Relaxed surfaces of KRbPdP2 (Cmcm)

Miller indices refer to the conventional cell with roughly a = 6.4 Å, b = 14.2 Å, c = 5.9 Å. A slab's termination, or an adsorbate's site, needn't be the most stable one. Unless it was free, the lattice is the bulk crystal's, which may come from another functional.

A (010) slab (4 K, 8 P, 4 Pd and 4 Rb atoms), relaxed in r2SCAN+rVV10:
20
Lattice="5.9523 0 0 0 6.5509 0 0 0 28.3654" pbc="T T F"
K 4.464 0 7.986
P 1.488 1.085 9.22
P 1.488 5.466 9.22
Rb 4.464 3.275 9.722
Pd 0.001 0 10.787
Pd 2.975 0 10.787
Rb 1.488 3.275 12.064
P 4.464 1.086 12.345
P 4.464 5.465 12.345
K 1.488 0 13.637
K 4.464 3.275 14.729
P 1.488 2.19 16.021
P 1.488 4.361 16.021
Rb 4.464 0 16.302
Pd 2.978 3.275 17.578
Pd 5.951 3.275 17.578
Rb 1.488 0 18.644
P 4.464 2.19 19.146
P 4.464 4.361 19.146
K 1.488 3.275 20.379

A (130) slab (6 K, 12 P, 6 Pd and 6 Rb atoms), relaxed in r2SCAN+rVV10 with the first 13 atoms held:
30
Lattice="5.9523 0 0 0 11.9331 0 0 0 28.5677" pbc="T T F"
K 4.464 5.865 12.211
P 1.488 4.235 12.667
P 4.464 10.804 12.729
K 1.488 9.173 13.184
Rb 1.488 0.842 13.728
P 1.488 6.021 13.897
Pd 0 4.25 14.556
Pd 2.976 4.25 14.556
P 4.464 2.479 15.215
Rb 4.464 7.657 15.384
K 4.464 11.26 15.928
P 4.464 4.265 16.445
P 1.488 9.629 16.384
Rb 4.464 9.017 8.072
K 4.464 0.751 8.625
P 1.488 10.713 8.906
P 1.488 0.581 10.124
Rb 1.488 7.269 10.435
Pd 2.982 10.765 10.814
Pd 5.946 10.765 10.814
P 4.464 8.991 11.511
Rb 4.464 2.242 11.872
K 1.488 2.591 17.081
Rb 1.488 6.326 17.66
P 1.488 11.369 17.667
Pd 2.986 9.516 18.221
Pd 5.942 9.516 18.221
P 4.464 7.77 18.917
P 4.464 9.528 20.108
K 1.488 10.355 20.94
